Relaxed structures from a DFT study of SiHF adsorbed on Rh(111)

They can include metastable forms and reference structures, such as a clean host or a free molecule. Learned potentials proposed many of the starting structures, and made any amorphous part.

A slab (FHRh64Si), relaxed in rev-vdW-DF2 with the first 32 atoms held:
67
Lattice="10.7803 0 0 -5.3901 9.336 0 0 0 22.5" pbc="T T F"
Rh 0 1.556 6
Rh 2.695 1.556 6
Rh 5.39 1.556 6
Rh 8.085 1.556 6
Rh -1.347 3.89 6
Rh 1.347 3.89 6
Rh 4.043 3.89 6
Rh 6.738 3.89 6
Rh -2.695 6.224 6
Rh 0 6.224 6
Rh 2.695 6.224 6
Rh 5.39 6.224 6
Rh -4.043 8.558 6
Rh -1.348 8.558 6
Rh 1.348 8.558 6
Rh 4.043 8.558 6
Rh 1.347 0.778 8.2
Rh 4.043 0.778 8.2
Rh 6.738 0.778 8.2
Rh 9.433 0.778 8.2
Rh 0 3.112 8.2
Rh 2.695 3.112 8.2
Rh 5.39 3.112 8.2
Rh 8.085 3.112 8.2
Rh -1.347 5.446 8.2
Rh 1.347 5.446 8.2
Rh 4.043 5.446 8.2
Rh 6.738 5.446 8.2
Rh -2.695 7.78 8.2
Rh 0 7.78 8.2
Rh 2.695 7.78 8.2
Rh 5.39 7.78 8.2
Rh -0.003 0.007 10.369
Rh 2.69 0.003 10.374
Rh 5.385 -0.001 10.366
Rh 8.078 0.001 10.368
Rh -1.347 2.345 10.371
Rh 1.34 2.333 10.356
Rh 4.034 2.339 10.366
Rh 6.732 2.338 10.364
Rh -2.69 4.671 10.369
Rh 0.002 4.676 10.383
Rh 2.684 4.672 10.368
Rh 5.382 4.671 10.369
Rh -4.044 7.005 10.369
Rh -1.358 7.005 10.357
Rh 1.341 6.999 10.37
Rh 4.031 7.002 10.368
Rh -0.005 1.555 12.53
Rh 2.687 1.564 12.535
Rh 5.385 1.562 12.527
Rh 8.079 1.559 12.531
Rh -1.376 3.886 12.549
Rh 4.045 3.892 12.536
Rh 6.731 3.895 12.529
Rh -2.709 6.234 12.531
Rh 2.7 6.235 12.541
Rh 5.38 6.229 12.532
Rh -4.05 8.564 12.535
Rh -1.35 8.562 12.533
Rh 1.341 8.574 12.536
Rh 4.037 8.562 12.531
Rh 1.366 3.869 12.605
Rh -0.019 6.263 12.608
Si 0.651 5.052 14.47
F -0.478 4.401 15.442
H 1.619 5.612 15.472

A slab (FHRh64Si), relaxed in rev-vdW-DF2 with the first 32 atoms held:
67
Lattice="10.7803 0 0 -5.3901 9.336 0 0 0 22.5" pbc="T T F"
Rh 0 1.556 6
Rh 2.695 1.556 6
Rh 5.39 1.556 6
Rh 8.085 1.556 6
Rh -1.347 3.89 6
Rh 1.347 3.89 6
Rh 4.043 3.89 6
Rh 6.738 3.89 6
Rh -2.695 6.224 6
Rh 0 6.224 6
Rh 2.695 6.224 6
Rh 5.39 6.224 6
Rh -4.043 8.558 6
Rh -1.348 8.558 6
Rh 1.348 8.558 6
Rh 4.043 8.558 6
Rh 1.347 0.778 8.2
Rh 4.043 0.778 8.2
Rh 6.738 0.778 8.2
Rh 9.433 0.778 8.2
Rh 0 3.112 8.2
Rh 2.695 3.112 8.2
Rh 5.39 3.112 8.2
Rh 8.085 3.112 8.2
Rh -1.347 5.446 8.2
Rh 1.347 5.446 8.2
Rh 4.043 5.446 8.2
Rh 6.738 5.446 8.2
Rh -2.695 7.78 8.2
Rh 0 7.78 8.2
Rh 2.695 7.78 8.2
Rh 5.39 7.78 8.2
Rh 2.7 0.003 10.369
Rh 5.393 0.009 10.383
Rh 8.074 0.004 10.368
Rh 10.772 0.003 10.369
Rh 1.346 2.337 10.369
Rh 4.032 2.337 10.357
Rh 6.731 2.331 10.371
Rh 9.421 2.334 10.368
Rh -0.003 4.675 10.369
Rh 2.69 4.671 10.374
Rh 5.385 4.667 10.366
Rh 8.078 4.669 10.368
Rh -1.347 7.013 10.371
Rh 1.34 7.001 10.356
Rh 4.034 7.007 10.366
Rh 6.732 7.006 10.364
Rh -0.01 1.561 12.532
Rh 2.68 1.567 12.531
Rh 8.09 1.567 12.541
Rh -1.353 3.895 12.531
Rh 1.34 3.896 12.535
Rh 4.04 3.894 12.534
Rh 6.731 3.906 12.536
Rh -2.702 6.227 12.531
Rh -0.005 6.223 12.53
Rh 2.687 6.232 12.535
Rh 5.385 6.23 12.527
Rh -4.049 8.563 12.529
Rh -1.376 8.554 12.549
Rh 4.044 8.56 12.536
Rh 5.371 1.595 12.609
Rh 1.365 8.537 12.607
Si 6.035 0.382 14.471
F -0.483 9.066 15.443
H 7.002 0.943 15.473

A slab (FHRh64Si), relaxed in rev-vdW-DF2 with the first 32 atoms held:
67
Lattice="10.7803 0 0 -5.3901 9.336 0 0 0 22.5" pbc="T T F"
Rh 0 1.556 6
Rh 2.695 1.556 6
Rh 5.39 1.556 6
Rh 8.085 1.556 6
Rh -1.347 3.89 6
Rh 1.347 3.89 6
Rh 4.043 3.89 6
Rh 6.738 3.89 6
Rh -2.695 6.224 6
Rh 0 6.224 6
Rh 2.695 6.224 6
Rh 5.39 6.224 6
Rh -4.043 8.558 6
Rh -1.348 8.558 6
Rh 1.348 8.558 6
Rh 4.043 8.558 6
Rh 1.347 0.778 8.2
Rh 4.043 0.778 8.2
Rh 6.738 0.778 8.2
Rh 9.433 0.778 8.2
Rh 0 3.112 8.2
Rh 2.695 3.112 8.2
Rh 5.39 3.112 8.2
Rh 8.085 3.112 8.2
Rh -1.347 5.446 8.2
Rh 1.347 5.446 8.2
Rh 4.043 5.446 8.2
Rh 6.738 5.446 8.2
Rh -2.695 7.78 8.2
Rh 0 7.78 8.2
Rh 2.695 7.78 8.2
Rh 5.39 7.78 8.2
Rh -0.002 0.003 10.369
Rh 2.685 0.003 10.356
Rh 8.074 0 10.368
Rh -1.35 2.341 10.369
Rh 1.343 2.337 10.374
Rh 4.037 2.333 10.366
Rh 6.73 2.335 10.368
Rh -2.695 4.679 10.371
Rh -0.007 4.668 10.355
Rh 2.686 4.673 10.365
Rh 5.385 4.672 10.364
Rh -4.037 7.005 10.369
Rh -1.345 7.011 10.383
Rh 1.337 7.006 10.368
Rh 4.034 7.005 10.369
Rh -0.006 9.333 10.37
Rh -0.008 1.562 12.534
Rh 2.693 1.56 12.533
Rh 5.383 1.572 12.536
Rh 8.08 1.561 12.531
Rh -1.353 3.889 12.53
Rh 1.339 3.898 12.535
Rh 4.037 3.896 12.527
Rh 6.731 3.893 12.531
Rh -2.724 6.22 12.55
Rh 2.697 6.226 12.536
Rh 5.384 6.229 12.529
Rh -4.057 8.569 12.531
Rh 1.352 8.569 12.54
Rh 4.033 8.563 12.532
Rh 0.018 6.203 12.607
Rh -1.367 8.598 12.609
Si -0.7 7.385 14.47
F -1.839 6.738 15.435
H 0.261 7.941 15.48
